Relaxed structures from a DFT study of interstitial H near the interface of amorphous Al2O3 on amorphous InGa3Zn2O8

They can include metastable forms and reference structures, such as a clean host or a free molecule. Learned potentials proposed many of the starting structures, and made any amorphous part.

A periodic cell (Al52Ga30HIn10O158Zn20, charge -1), relaxed in r2SCAN:
271
Lattice="11 0 0 0 11 0 0 0 25.3497" pbc="T T T"
Al 0.401 0.795 0.061
Ga 8.29 3.84 0.152
O 7.898 9.273 0.342
O 0.319 9.88 0.327
In 2.498 3.909 0.428
Zn 3.519 0.691 0.665
O 5.56 7.222 0.719
Zn 8.201 0.828 0.877
Ga 9.61 9.088 0.92
Ga 5.526 5.247 0.955
Ga 3.448 7.342 0.993
O 5.75 3.234 1.2
O 8.941 5.337 1.215
O 3.669 5.47 1.175
In 10.962 6.173 1.215
O 1.528 7.689 1.192
O 8.915 2.724 1.6
O 3.011 2.312 1.682
Zn 10.877 2.888 1.747
O 3.298 10.117 1.737
O 0.456 1.036 1.91
Zn 1.472 9.6 1.919
O 6.543 0.465 2.036
O 9.137 10.524 2.204
O 9.895 7.755 2.332
O 0.744 4.484 2.353
Ga 6.041 2.102 2.58
Zn 8.309 6.414 2.744
O 6.005 5.523 2.794
O 3.928 7.827 2.791
O 7.278 7.985 3.134
Zn 8.613 3.724 3.208
Ga 10.397 0.338 3.271
Ga 5.629 7.3 3.322
In 7.33 10.024 3.317
Ga 2.809 1.999 3.445
Ga 3.86 9.867 3.453
O 0.453 9.771 3.649
O 4.654 2.522 3.847
Zn 4.768 4.561 3.869
O 0.987 6.724 3.945
O 7.26 2.481 3.963
Ga 10.716 8.04 3.972
Ga 1.275 4.824 4.088
O 2.88 0.348 4.158
O 10.041 1.829 4.341
O 8.729 5.242 4.297
O 5.468 9.812 4.327
Zn 2.828 7.148 4.353
O 1.772 2.962 4.576
O 3.133 5.215 4.69
O 8.635 10.672 4.912
O 3.019 8.923 5.067
Ga 8.318 1.522 5.198
O 5.206 7.245 5.165
Zn 1.657 10.323 5.172
Ga 5.52 2.459 5.532
O 5.9 4.28 5.606
O 10.028 7.983 5.648
O 0.538 4.697 5.843
Zn 10.706 2.92 5.873
Ga 4.716 8.887 5.955
O 6.681 1.177 6.149
In 7.815 4.993 6.194
Zn 4.806 5.866 6.389
O 8.761 2.879 6.504
In 2.465 3.856 6.517
Zn 10.753 6.319 6.6
O 4.075 2.444 6.719
In 9.1 9.563 6.662
O 0.54 10.295 6.687
O 4.582 10.463 6.984
O 7.067 9.149 7.184
O 0.973 2.454 7.441
Ga 6.358 10.829 7.413
O 9.186 5.74 7.49
O 1.331 7.058 7.485
O 6.314 6.009 7.646
O 3.647 5.102 7.741
Zn 1.506 0.581 7.754
O 4.227 8.057 7.789
Ga 0.839 8.748 7.769
O 8.798 0.237 8.074
Ga 4.451 1.922 8.431
In 8.039 2.236 8.472
O 10.1 8.873 8.479
Ga 3.875 9.79 8.649
O 6.131 1.185 8.72
Zn 2.892 6.716 8.699
In 6.18 7.821 8.772
O 3.157 0.736 8.872
Ga 5.441 4.834 8.928
O 2.032 9.546 8.872
O 7.122 4.004 9.1
Ga 0.376 2.735 9.201
Zn 8.767 5.136 9.254
O 9.66 3.227 9.533
O 4.493 3.298 9.646
O 5.508 9.718 9.615
O 0.245 0.865 9.686
O 1.61 3.957 9.825
Ga 9.584 10.922 9.767
Ga 9.51 7.911 9.927
O 4.862 6.301 9.962
O 7.784 7.328 9.98
Zn 1.917 0.038 10.343
O 10.062 6.231 10.377
Zn 6.316 0.247 10.562
O 8.225 1.007 10.563
O 2.098 6.925 10.609
Ga 3.084 3.345 10.814
O 9.804 9.479 10.993
In 0.742 5.392 11.194
O 3.014 9.796 11.287
O 2.45 1.738 11.481
In 9.174 2.592 11.672
Zn 7.866 6.307 11.73
Ga 4.459 6.359 11.764
Ga 2.21 8.289 11.875
O 5.328 1.029 12.047
O 3.55 4.666 12.035
O 0.004 3.536 12.072
O 8.21 4.455 12.128
O 6.103 6.892 12.414
Zn 3.693 0.158 12.492
O 10.304 1.035 12.807
Ga 1.078 1.532 12.766
Ga 9.872 9.119 12.852
O 3.515 7.477 12.958
O 8.531 7.832 12.963
O 0.651 8.342 12.982
O 0.683 5.657 13.293
Ga 6.203 1.856 13.398
O 1.997 0.043 13.468
Ga 6.772 8.23 13.545
O 8.048 2.106 13.609
O 6.003 3.666 13.665
Zn 4.123 4.122 13.76
Al 7.84 4.091 13.818
O 6.595 10.03 13.76
Al 0.181 4.069 13.854
O 1.401 2.78 14.016
Al 0.742 7.082 14.27
O 9.724 10.016 14.453
Ga 9.466 0.931 14.578
O 9.547 4.029 14.585
O 7.512 5.607 14.779
Al 3.788 7.515 14.798
O 4.229 5.709 14.993
O 5.538 1.352 15.105
O 5.794 7.615 15.089
O 3.457 9.316 15.074
Al 2.085 10.478 15.11
O 2.136 6.84 15.263
O 10.374 7.277 15.326
Al 6.505 10.833 15.299
O 3.339 3.439 15.504
Al 5.899 5.798 15.622
Al 8.813 6.485 15.7
Al 1.539 2.522 15.793
O 0.874 4.312 15.818
Al 2.571 5.152 15.838
O 8.084 0.384 15.901
O 10.582 1.917 15.862
O 2.362 0.964 16.012
Al 10.001 8.987 15.969
O 0.761 9.644 15.977
O 8.301 8.197 16.061
Al 4.842 2.698 16.155
Al 9.843 3.562 16.371
O 5.865 4.132 16.471
O 5.811 9.795 16.515
Al 4.147 9.355 16.736
Al 6.66 8.212 16.755
O 9.042 5.186 16.918
O 8.152 2.875 16.957
O 4.117 7.643 17.014
O 6.734 6.376 17.186
Al 7.378 4.434 17.367
Al 8.03 1.209 17.476
O 2.658 5.31 17.588
O 2.982 10.206 17.609
O 4.417 1.947 17.65
O 1.65 2.59 17.735
Al 1.238 9.637 17.707
Al 2.788 1.033 17.89
O 10.245 9.114 17.958
Al 2.938 6.984 18.139
O 10.42 3.474 18.172
O 1.481 7.98 18.211
Al 1.283 4.344 18.326
O 6.631 0.6 18.356
O 9.473 0.816 18.419
O 1.021 0.232 18.504
Al 0.027 1.803 18.486
O 0.206 5.738 18.533
O 6.975 8.542 18.485
Al 10.854 7.436 18.933
Al 9.563 5.063 18.959
Al 7.345 6.828 18.956
O 7.61 4.795 19.087
O 9.098 6.878 19.094
Al 5.241 1.548 19.21
Al 9.533 10.228 19.234
Al 6.475 10.024 19.473
O 3.48 0.952 19.65
O 4.781 9.357 19.592
O 3.517 6.802 19.775
O 6.069 2.898 20.129
O 1.937 4.25 20.061
O 6.025 6.433 20.085
O 0.558 1.871 20.211
O 8.104 10.177 20.228
Al 1.11 0.129 20.408
Al 6.213 4.686 20.541
O 10.659 10.114 20.532
O 5.762 0.45 20.64
O 0.331 7.448 20.641
Al 4.985 7.847 20.604
O 2.243 9.753 20.584
O 9.893 4.68 20.674
Al 3.908 10.5 20.68
Al 3.017 5.486 20.819
Al 1.349 3.021 21.232
O 4.425 4.565 21.365
O 6.377 8.693 21.439
Al 6.648 1.809 21.529
Al 1.855 8.134 21.51
Al 0.148 5.815 21.55
O 3.705 8.211 21.87
Al 7.718 9.66 21.899
O 8.291 2.412 22.023
O 7.257 4.912 22.027
O 1.911 6.238 21.953
O 0.986 0.348 22.245
O 2.704 2.396 22.239
Al 8.937 4.212 22.155
Al 10.658 10.044 22.337
H 9.538 0.329 22.433
O 0.514 3.979 22.416
O 3.949 10.918 22.508
Al 4.142 3.362 22.646
O 9.857 6.048 22.735
O 9.175 8.979 22.666
O 5.622 2.446 22.82
O 7.116 0.132 22.872
Al 2.467 0.768 23.041
O 0.89 8.797 22.986
Al 6.622 5.794 23.435
O 5.054 6.416 23.37
Al 8.569 1.302 23.482
Al 4.286 7.938 23.485
Al 9.303 7.447 23.56
Al 5.417 10.84 23.573
O 9.356 3.856 23.955
O 7.628 7.127 24.032
Al 0.107 3.998 24.101
O 5.484 9.151 24.116
O 4.058 3.534 24.4
O 2.957 8.062 24.634
O 2.057 0.571 24.706
O 9.704 0.793 24.789
O 7.481 2.122 24.768
Al 5.693 2.609 24.753
O 6.652 4.671 24.837
Al 1.124 8.399 24.757
O 5.057 0.917 24.898
O 0.988 5.235 24.977
O 10.355 7.69 24.976
Al 6.664 8.225 25.098
O 0.628 2.686 25.187

A periodic cell (Al52Ga30HIn10O158Zn20, charge -1), relaxed in r2SCAN:
271
Lattice="11 0 0 0 11 0 0 0 25.3497" pbc="T T T"
O 7.87 9.369 0.25
Ga 8.384 3.958 0.283
O 0.287 9.903 0.302
In 2.594 3.885 0.356
Zn 3.633 0.676 0.645
Zn 7.512 0.3 0.704
O 5.684 7.234 0.859
Ga 9.588 9.095 0.947
Ga 5.576 5.244 0.952
Ga 3.409 7.338 0.997
O 3.717 5.476 1.111
O 5.798 3.186 1.187
O 8.931 5.503 1.247
In 10.975 6.189 1.246
O 1.506 7.722 1.199
O 2.999 2.298 1.65
O 8.997 2.851 1.646
Zn 10.951 2.885 1.678
O 3.293 10.136 1.737
O 0.365 0.998 1.758
Zn 1.45 9.711 1.905
O 6.26 0.351 2.201
O 8.98 10.557 2.159
O 0.739 4.49 2.358
O 9.884 7.815 2.352
Ga 6.047 2.108 2.609
O 6.008 5.483 2.806
O 3.901 7.829 2.765
Zn 8.331 6.433 2.853
Ga 10.295 0.394 3.149
Ga 5.615 7.285 3.226
O 7.272 7.995 3.219
Zn 8.696 3.698 3.302
Ga 2.819 2.028 3.432
Ga 3.846 9.888 3.456
In 7.285 10.02 3.488
O 0.388 9.851 3.607
O 4.646 2.548 3.855
Zn 4.771 4.583 3.917
O 0.971 6.738 3.919
O 7.274 2.455 3.955
Ga 10.735 8.092 3.978
O 2.861 0.372 4.136
Ga 1.255 4.827 4.09
O 10.011 1.846 4.298
Zn 2.828 7.141 4.343
O 8.729 5.235 4.369
O 5.408 9.8 4.409
O 1.748 2.951 4.567
O 3.102 5.199 4.691
O 2.941 8.94 5.037
O 8.64 10.68 4.962
O 5.097 7.222 5.101
Zn 1.6 10.377 5.136
Ga 8.311 1.524 5.22
Ga 5.485 2.449 5.554
O 5.894 4.258 5.639
O 10.046 8.004 5.652
O 0.523 4.69 5.842
Zn 10.71 2.899 5.863
Ga 4.617 8.854 5.958
O 6.651 1.158 6.133
In 7.801 4.976 6.258
Zn 4.797 5.883 6.39
O 8.765 2.854 6.517
In 2.448 3.852 6.52
Zn 10.74 6.319 6.596
O 4.042 2.42 6.731
In 9.119 9.566 6.707
O 0.543 10.292 6.693
O 4.532 10.442 6.997
O 7.081 9.159 7.214
O 0.957 2.445 7.444
Ga 6.308 10.809 7.385
O 9.196 5.734 7.519
O 1.347 7.038 7.461
O 6.302 6.029 7.636
O 3.652 5.085 7.739
Zn 1.499 0.572 7.77
O 4.21 8.038 7.777
Ga 0.853 8.728 7.754
O 8.846 0.238 8.1
Ga 4.435 1.907 8.446
In 8.029 2.204 8.489
O 10.12 8.823 8.476
O 6.115 1.153 8.711
Zn 2.879 6.694 8.712
Ga 3.853 9.772 8.669
In 6.174 7.821 8.781
O 3.14 0.726 8.894
Ga 5.417 4.827 8.91
O 2.019 9.526 8.886
O 7.107 3.997 9.025
Ga 0.359 2.728 9.209
Zn 8.766 5.118 9.278
O 9.64 3.214 9.545
O 5.475 9.69 9.637
O 0.241 0.865 9.715
O 4.489 3.286 9.655
O 1.601 3.945 9.825
Ga 9.579 10.93 9.808
Ga 9.51 7.894 9.929
O 4.841 6.289 9.953
O 7.782 7.313 9.976
Zn 1.903 0.026 10.364
O 10.051 6.216 10.405
Zn 6.285 0.227 10.572
O 8.194 1.001 10.572
O 2.082 6.912 10.614
Ga 3.072 3.326 10.819
O 9.796 9.467 10.994
In 0.736 5.372 11.208
O 2.993 9.779 11.306
O 2.435 1.728 11.496
In 9.152 2.581 11.689
Zn 7.857 6.306 11.739
Ga 4.439 6.346 11.761
Ga 2.187 8.272 11.89
O 5.292 1.016 12.047
O 3.523 4.657 12.034
O 10.992 3.511 12.077
O 8.183 4.444 12.117
O 6.083 6.899 12.39
Zn 3.657 0.147 12.519
O 10.267 1.02 12.809
Ga 1.04 1.529 12.765
Ga 9.851 9.114 12.857
O 3.491 7.452 12.963
O 8.504 7.835 12.959
O 0.626 8.327 12.995
O 0.64 5.642 13.297
Ga 6.166 1.853 13.394
O 1.944 0.03 13.471
Ga 6.741 8.233 13.532
O 8.011 2.098 13.606
O 5.97 3.668 13.646
Zn 4.081 4.101 13.764
Al 7.814 4.08 13.811
O 6.575 10.032 13.761
Al 0.156 4.053 13.872
O 1.381 2.764 14.02
Al 0.703 7.062 14.281
O 9.7 10.008 14.457
Ga 9.427 0.924 14.593
O 9.515 4.005 14.582
O 7.493 5.599 14.762
Al 3.751 7.488 14.805
O 4.199 5.686 14.997
O 5.498 1.347 15.097
O 5.764 7.589 15.066
O 3.384 9.291 15.068
Al 2.015 10.458 15.114
O 2.101 6.811 15.264
O 10.339 7.268 15.342
Al 6.48 10.839 15.306
O 3.303 3.418 15.505
Al 5.877 5.762 15.602
Al 8.773 6.474 15.718
Al 1.493 2.499 15.8
O 0.835 4.298 15.807
Al 2.534 5.126 15.845
O 8.056 0.387 15.912
O 10.557 1.909 15.852
O 2.305 0.935 16.023
Al 9.962 8.982 15.973
O 0.705 9.635 16.018
O 8.27 8.196 16.071
Al 4.804 2.679 16.16
Al 9.815 3.546 16.379
O 5.846 4.102 16.459
O 5.751 9.774 16.471
Al 6.597 8.19 16.713
Al 4.091 9.342 16.715
O 9.02 5.166 16.918
O 8.133 2.855 16.97
O 4.092 7.627 16.996
O 6.718 6.346 17.156
Al 7.349 4.405 17.377
Al 8.004 1.198 17.521
O 4.348 1.936 17.646
O 2.631 5.285 17.593
O 2.952 10.185 17.633
O 1.607 2.572 17.741
Al 1.203 9.614 17.75
Al 2.736 1.015 17.898
Al 2.933 6.956 18.144
O 10.262 9.098 18.07
O 10.388 3.461 18.187
O 1.476 7.944 18.206
O 6.532 0.574 18.262
O 9.481 0.742 18.377
Al 1.279 4.321 18.373
O 6.885 8.52 18.428
Al 10.989 1.789 18.518
O 0.99 0.208 18.558
O 0.202 5.715 18.601
Al 7.32 6.835 18.915
Al 10.83 7.431 18.928
Al 9.534 5.046 18.968
O 7.588 4.783 19.091
O 9.072 6.864 19.056
Al 5.169 1.572 19.212
Al 6.429 10.067 19.349
Al 9.524 10.232 19.329
O 4.789 9.321 19.644
O 3.414 0.951 19.656
O 3.522 6.775 19.776
H 7.949 1.542 20.111
O 5.873 2.987 20.099
O 1.98 4.232 20.088
O 6.03 6.452 20.076
O 0.559 1.903 20.224
O 8.027 9.95 20.177
Al 1.096 0.156 20.453
Al 6.204 4.721 20.539
O 5.712 0.432 20.587
O 0.272 7.534 20.645
Al 4.975 7.827 20.64
O 2.214 9.748 20.602
O 9.869 4.721 20.691
O 10.528 10.339 20.746
Al 3.911 10.515 20.661
Al 3.014 5.496 20.86
Al 6.876 1.842 21.272
Al 1.375 3.018 21.263
O 4.455 4.669 21.477
Al 0.106 5.871 21.5
Al 1.815 8.162 21.527
O 6.302 8.56 21.668
O 1.844 6.258 21.928
O 3.667 8.139 21.9
Al 7.692 9.536 21.868
O 7.266 4.935 22.037
O 2.785 2.427 22.235
O 8.419 2.504 22.213
Al 8.981 4.271 22.224
O 1.089 0.418 22.258
O 0.48 3.96 22.42
O 3.997 10.905 22.494
Al 4.291 3.302 22.593
Al 10.712 10.19 22.572
O 9.863 6.096 22.73
O 9.195 9.06 22.703
O 7.255 0.064 22.83
O 5.789 2.374 22.761
Al 2.568 0.806 23.033
O 0.904 8.843 23.038
Al 8.521 1.314 23.489
Al 6.658 5.794 23.463
Al 4.307 7.974 23.501
Al 5.507 10.854 23.473
O 5.107 6.461 23.614
Al 9.33 7.5 23.558
O 10.048 0.458 23.898
Al 0.124 3.999 24.104
O 9.372 3.998 24.075
O 7.673 7.127 24.071
O 5.473 9.197 24.174
O 4.171 3.449 24.362
O 2.161 0.553 24.695
Al 5.825 2.592 24.725
O 2.967 8.072 24.658
O 6.718 4.594 24.84
Al 1.13 8.41 24.785
O 5.22 0.869 24.894
O 7.622 1.902 24.904
O 1.038 5.182 25.024
O 10.348 7.71 25.003
O 0.581 2.605 25.089
Al 6.647 8.205 25.078
Al 0.451 0.757 25.228

A periodic cell (Al52Ga30HIn10O158Zn20, charge -1), relaxed in r2SCAN:
271
Lattice="11 0 0 0 11 0 0 0 25.3497" pbc="T T T"
Ga 8.358 4.02 0.183
O 7.811 9.348 0.236
In 2.451 3.892 0.304
O 0.303 9.993 0.291
Zn 7.372 0.28 0.651
Zn 3.558 0.762 0.674
O 5.611 7.134 0.677
Ga 5.501 5.199 0.932
Ga 9.566 9.176 0.933
Ga 3.412 7.309 0.97
O 3.641 5.441 1.124
O 8.898 5.579 1.135
O 5.734 3.18 1.173
O 1.526 7.808 1.214
In 10.955 6.293 1.365
O 8.888 2.921 1.575
Zn 10.848 2.996 1.563
O 0.286 1.119 1.688
O 2.921 2.364 1.671
O 3.284 10.193 1.741
Zn 1.442 9.76 1.887
O 8.938 10.604 2.131
O 6.22 0.373 2.22
O 9.826 7.889 2.381
O 0.545 4.528 2.458
Ga 6.027 2.135 2.611
O 3.917 7.845 2.729
O 5.954 5.502 2.785
Zn 8.277 6.453 2.772
Ga 10.266 0.472 3.081
O 7.208 8.018 3.123
Zn 8.668 3.741 3.259
Ga 5.581 7.282 3.301
Ga 2.776 2.075 3.448
Ga 3.846 9.942 3.45
In 7.266 10.032 3.474
O 0.355 9.933 3.584
O 7.252 2.504 3.942
O 4.614 2.581 3.85
Zn 4.702 4.607 3.89
O 0.912 6.792 3.888
Ga 10.696 8.173 3.988
O 2.855 0.415 4.148
Ga 1.194 4.864 4.123
O 9.969 1.888 4.27
O 8.675 5.288 4.321
Zn 2.776 7.183 4.265
O 5.394 9.805 4.419
O 1.718 2.983 4.609
O 3.049 5.253 4.675
O 2.914 8.962 5.002
O 8.596 10.708 4.959
O 5.088 7.241 5.136
Zn 1.576 10.415 5.116
Ga 8.28 1.557 5.198
Ga 5.45 2.491 5.549
O 5.856 4.299 5.619
O 10.038 8.063 5.671
Zn 10.691 2.915 5.849
O 0.483 4.728 5.872
Ga 4.566 8.871 5.96
O 6.615 1.193 6.111
In 7.774 5.006 6.22
Zn 4.761 5.889 6.404
O 8.738 2.888 6.499
In 2.413 3.882 6.543
Zn 10.709 6.365 6.611
O 4.022 2.455 6.742
In 9.103 9.622 6.713
O 0.544 10.329 6.691
O 4.497 10.46 6.996
O 7.073 9.199 7.229
O 0.935 2.465 7.446
Ga 6.273 10.838 7.351
O 9.147 5.78 7.498
O 1.314 7.075 7.478
O 6.278 6.04 7.641
Zn 1.513 0.601 7.765
O 3.615 5.111 7.755
O 4.189 8.059 7.782
Ga 0.833 8.77 7.756
O 8.871 0.289 8.09
Ga 4.434 1.934 8.451
In 8.029 2.229 8.484
O 10.103 8.883 8.496
O 6.113 1.169 8.698
Zn 2.855 6.721 8.717
Ga 3.844 9.791 8.684
In 6.167 7.841 8.778
O 3.14 0.753 8.902
Ga 5.419 4.849 8.93
O 2.006 9.555 8.889
O 7.104 4.014 9.043
Ga 0.356 2.739 9.218
Zn 8.758 5.138 9.257
O 9.64 3.238 9.541
O 5.465 9.704 9.642
O 0.245 0.884 9.733
O 4.49 3.308 9.663
O 1.607 3.95 9.832
Ga 9.591 10.935 9.798
Ga 9.499 7.916 9.934
O 4.849 6.312 9.968
O 7.772 7.335 9.984
Zn 1.906 0.042 10.37
O 10.048 6.233 10.384
Zn 6.301 0.236 10.557
O 8.206 1.008 10.569
O 2.082 6.921 10.616
Ga 3.074 3.337 10.833
O 9.797 9.479 11.008
In 0.727 5.386 11.2
O 3.005 9.786 11.295
O 2.458 1.728 11.512
In 9.171 2.583 11.689
Zn 7.867 6.299 11.735
Ga 4.457 6.352 11.775
Ga 2.208 8.278 11.892
O 3.549 4.661 12.045
O 5.323 1.007 12.053
O 10.998 3.528 12.072
O 8.192 4.44 12.127
O 6.101 6.881 12.417
Zn 3.691 0.133 12.518
O 10.3 1.022 12.818
Ga 1.079 1.498 12.787
Ga 9.871 9.106 12.863
O 3.511 7.462 12.975
O 8.53 7.82 12.971
O 0.648 8.326 12.992
O 0.681 5.641 13.293
Ga 6.199 1.836 13.404
O 1.989 0.007 13.489
O 8.043 2.087 13.614
Ga 6.769 8.212 13.553
O 5.997 3.646 13.676
Zn 4.118 4.113 13.771
Al 7.837 4.074 13.824
O 6.592 10.01 13.774
Al 0.182 4.052 13.861
O 1.397 2.757 14.022
Al 0.744 7.061 14.274
O 9.732 10.005 14.462
Ga 9.463 0.924 14.594
O 9.544 4.003 14.58
O 7.512 5.593 14.777
Al 3.784 7.489 14.828
O 4.233 5.686 15.014
O 5.536 1.331 15.11
O 5.808 7.588 15.103
O 3.447 9.291 15.089
Al 2.069 10.446 15.14
O 2.13 6.809 15.274
O 10.374 7.265 15.322
Al 6.503 10.814 15.314
O 3.332 3.42 15.509
Al 5.905 5.765 15.637
Al 8.817 6.465 15.7
Al 1.529 2.503 15.804
O 0.851 4.295 15.801
O 8.088 0.36 15.91
O 10.584 1.903 15.882
Al 2.553 5.123 15.858
O 2.339 0.94 16.023
Al 10.003 8.969 15.969
O 0.742 9.614 16.021
O 8.315 8.182 16.084
Al 4.841 2.682 16.156
Al 9.868 3.569 16.384
O 5.882 4.101 16.486
O 5.806 9.769 16.525
Al 6.66 8.182 16.751
Al 4.14 9.33 16.752
O 9.056 5.175 16.906
O 8.176 2.851 16.95
O 4.113 7.612 16.999
O 6.751 6.339 17.198
Al 7.414 4.406 17.373
Al 8.046 1.192 17.482
O 4.396 1.913 17.633
O 2.646 5.276 17.607
O 2.963 10.178 17.611
O 1.645 2.582 17.732
Al 1.228 9.6 17.758
Al 2.765 1.006 17.899
Al 2.956 6.947 18.15
O 10.28 9.1 18.079
O 10.416 3.474 18.215
O 1.505 7.943 18.25
O 6.631 0.577 18.342
Al 1.293 4.323 18.413
O 0.999 0.205 18.528
O 9.469 0.811 18.456
Al 0.035 1.798 18.495
O 6.977 8.504 18.474
O 0.212 5.729 18.579
Al 7.367 6.806 18.955
Al 10.86 7.423 18.984
O 7.669 4.716 19.104
Al 9.594 5.049 19.054
O 9.103 6.847 19.135
Al 5.208 1.491 19.175
Al 9.566 10.251 19.324
Al 6.479 9.998 19.418
O 3.5 0.881 19.635
O 4.801 9.308 19.562
O 3.613 6.743 19.75
O 6.028 2.846 20.096
O 1.883 4.273 20.134
O 6.08 6.369 20.087
O 0.639 1.905 20.169
O 8.082 10.111 20.223
Al 1.105 0.183 20.448
Al 6.255 4.63 20.526
O 5.754 0.375 20.622
Al 5.012 7.788 20.576
O 2.195 9.757 20.554
O 0.298 7.513 20.698
O 10.563 10.32 20.736
Al 3.898 10.412 20.678
O 9.965 4.745 20.805
Al 3.038 5.465 20.823
Al 1.117 3.066 21.4
O 4.461 4.544 21.366
O 6.401 8.559 21.45
Al 6.537 1.749 21.462
Al 1.855 8.222 21.523
Al 0.298 5.892 21.654
O 3.766 8.336 21.832
O 8.202 2.137 21.942
O 2.067 6.446 21.901
Al 7.724 9.528 21.868
Al 9.027 3.786 22.048
O 7.352 4.729 21.987
H 10.455 2.712 22.127
O 2.688 2.42 22.207
O 1.082 0.39 22.254
O 3.98 10.933 22.502
Al 4.127 3.341 22.622
O 0.975 4.369 22.563
Al 10.728 10.183 22.565
O 9.215 9.042 22.699
O 5.619 2.386 22.825
O 7.145 10.965 22.895
Al 2.542 0.841 23.017
O 10.27 6.145 23.054
O 0.93 8.871 23.052
O 5.161 6.39 23.3
Al 6.722 5.698 23.355
Al 4.283 7.86 23.43
Al 8.451 1.204 23.454
Al 5.418 10.752 23.549
Al 9.396 7.502 23.604
O 10.006 0.446 23.869
O 9.275 3.912 23.901
Al 0.02 4.361 24.011
O 7.704 7.071 23.977
O 5.455 9.078 24.108
O 4.078 3.47 24.39
O 2.958 7.976 24.606
O 2.128 0.685 24.69
Al 5.75 2.585 24.732
O 7.551 1.873 24.822
O 6.657 4.558 24.787
Al 1.126 8.437 24.798
O 5.181 0.825 24.937
O 0.499 2.783 25
Al 6.661 8.129 25.014
O 10.316 7.829 25.082
Al 0.405 0.874 25.175
O 0.954 5.316 25.169
